Relaxed crystal structures

Sn2IrO6 (R-3m), relaxed in r2SCAN+rVV10:
{"group": "R-3m", "cell": {"a": 3.174, "c": 37.625}, "sites": [["Sn", "6c", 0, 0, 0.2234], ["Ir", "3a", 0, 0, 0], ["O", "6c", 0, 0, 0.1362], ["O", "6c", 0, 0, 0.3107], ["O", "6c", 0, 0, 0.417]]}

Sn2IrO6 (P42/mnm), relaxed in r2SCAN+rVV10:
{"group": "P4_2/mnm", "cell": {"a": 4.658, "c": 9.627}, "sites": [["Ir", "2a", 0, 0, 0], ["Sn", "4e", 0, 0, 0.3336], ["O", "4f", 0.2991, 0.2991, 0], ["O", "8j", 0.3102, 0.3102, 0.3363]]}

Sn2IrO6 (Pnnm), relaxed in r2SCAN+rVV10:
{"group": "Pnnm", "cell": {"a": 13.985, "b": 4.672, "c": 3.195}, "sites": [["Ir", "2a", 0, 0, 0], ["Sn", "4g", 0.3356, 0.0017, 0], ["O", "4g", 0.0989, 0.3057, 0], ["O", "4g", 0.4387, 0.319, 0], ["O", "4g", 0.23, 0.6974, 0]]}

Sn2IrO6 (Pmn21), relaxed in r2SCAN+rVV10:
{"group": "Pmn2_1", "cell": {"a": 3.188, "b": 13.95, "c": 4.667}, "sites": [["Ir", "2a", 0, 0.0758, 0], ["Sn", "2a", 0, 0.4138, 0.0009], ["Sn", "2a", 0, 0.7583, 0.0022], ["O", "2a", 0, 0.9836, 0.6868], ["O", "2a", 0, 0.1748, 0.3082], ["O", "2a", 0, 0.5205, 0.3024], ["O", "2a", 0, 0.3078, 0.6974], ["O", "2a", 0, 0.8606, 0.3216], ["O", "2a", 0, 0.6521, 0.6983]]}

Sn2IrO6 (P21/c), relaxed in r2SCAN+rVV10:
{"group": "P2_1/c", "cell": {"a": 7.918, "b": 4.667, "c": 5.624, "beta": 91.4}, "sites": [["Ir", "2a", 0, 0, 0], ["Sn", "4e", 0.3297, 0.001, 0.339], ["O", "4e", 0.0936, 0.3003, 0.7945], ["O", "4e", 0.433, 0.3151, 0.1381], ["O", "4e", 0.2289, 0.6817, 0.5377]]}

Sn2IrO6 (Cmmm), relaxed in r2SCAN+rVV10:
{"group": "Cmmm", "cell": {"a": 19.85, "b": 6.559, "c": 3.188}, "sites": [["Ir", "2a", 0, 0, 0], ["Ir", "2c", 0.5, 0, 0.5], ["Sn", "4h", 0.1651, 0, 0.5], ["Sn", "4g", 0.3344, 0, 0], ["O", "4i", 0, 0.3068, 0], ["O", "4h", 0.061, 0, 0.5], ["O", "4h", 0.2684, 0, 0.5], ["O", "4h", 0.3995, 0, 0.5], ["O", "8p", 0.3351, 0.3064, 0]]}

Sn2IrO6 (Pmn21), relaxed in r2SCAN+rVV10:
{"group": "Pmn2_1", "cell": {"a": 3.185, "b": 55.643, "c": 4.669}, "sites": [["Ir", "2a", 0, 0.0192, -0.0005], ["Ir", "2a", 0, 0.0961, 0], ["Ir", "2a", 0, 0.9423, -0.0003], ["Ir", "2a", 0, 0.8657, 0.0013], ["Sn", "2a", 0, 0.1759, -0.0006], ["Sn", "2a", 0, 0.2623, 0.0008], ["Sn", "2a", 0, 0.3487, 0.0009], ["Sn", "2a", 0, 0.4352, 0.0009], ["Sn", "2a", 0, 0.781, 0.0009], ["Sn", "2a", 0, 0.6945, 0.0009], ["Sn", "2a", 0, 0.6081, 0.0009], ["Sn", "2a", 0, 0.5216, 0.0009], ["O", "2a", 0, 0.0423, 0.3163], ["O", "2a", 0, 0.9961, 0.6826], ["O", "2a", 0, 0.1193, 0.316], ["O", "2a", 0, 0.073, 0.6827], ["O", "2a", 0, 0.9654, 0.3164], ["O", "2a", 0, 0.9192, 0.6831], ["O", "2a", 0, 0.8887, 0.3154], ["O", "2a", 0, 0.8409, 0.6938], ["O", "2a", 0, 0.2025, 0.3032], ["O", "2a", 0, 0.1502, 0.6799], ["O", "2a", 0, 0.2891, 0.3014], ["O", "2a", 0, 0.2355, 0.7], ["O", "2a", 0, 0.3755, 0.3012], ["O", "2a", 0, 0.3218, 0.7005], ["O", "2a", 0, 0.462, 0.3011], ["O", "2a", 0, 0.4083, 0.7007], ["O", "2a", 0, 0.8076, 0.3041], ["O", "2a", 0, 0.7542, 0.7001], ["O", "2a", 0, 0.7214, 0.3014], ["O", "2a", 0, 0.6677, 0.7005], ["O", "2a", 0, 0.6349, 0.3011], ["O", "2a", 0, 0.5812, 0.7006], ["O", "2a", 0, 0.5485, 0.301], ["O", "2a", 0, 0.4948, 0.7007]]}

Sn2IrO6 (Pbcn), relaxed in r2SCAN+rVV10:
{"group": "Pbcn", "cell": {"a": 13.652, "b": 5.697, "c": 5.297}, "sites": [["Ir", "4c", 0, 0.1441, 0.25], ["Sn", "8d", 0.1643, 0.3421, 0.741], ["O", "8d", 0.0856, 0.3838, 0.4132], ["O", "8d", 0.0749, 0.1062, 0.9191], ["O", "8d", 0.2568, 0.1106, 0.5693]]}

Sn2IrO6 (P21/c), relaxed in r2SCAN+rVV10:
{"group": "P2_1/c", "cell": {"a": 31.574, "b": 4.654, "c": 5.629, "beta": 91.54}, "sites": [["Sn", "4e", 0.0426, 0.0001, 0.1623], ["Sn", "4e", 0.1279, -0.0001, 0.487], ["Sn", "4e", 0.2132, 0.0006, 0.8121], ["Sn", "4e", 0.2986, 0.5005, 0.6356], ["Ir", "4e", 0.3817, 0.0009, 0.4737], ["Ir", "4e", 0.4603, -0.0005, 0.825], ["O", "4e", 0.0162, 0.6954, 0.3684], ["O", "4e", 0.0691, 0.1953, 0.4563], ["O", "4e", 0.1015, 0.6951, 0.6928], ["O", "4e", 0.1543, 0.1947, 0.7815], ["O", "4e", 0.1869, 0.6938, 0.0169], ["O", "4e", 0.2396, 0.1922, 0.108], ["O", "4e", 0.2724, 0.6896, 0.3393], ["O", "4e", 0.3243, 0.1841, 0.4354], ["O", "4e", 0.3578, 0.6977, 0.6797], ["O", "4e", 0.4046, 0.1922, 0.7712], ["O", "4e", 0.4375, 0.6896, 0.0252], ["O", "4e", 0.4835, 0.1893, 0.1239]]}
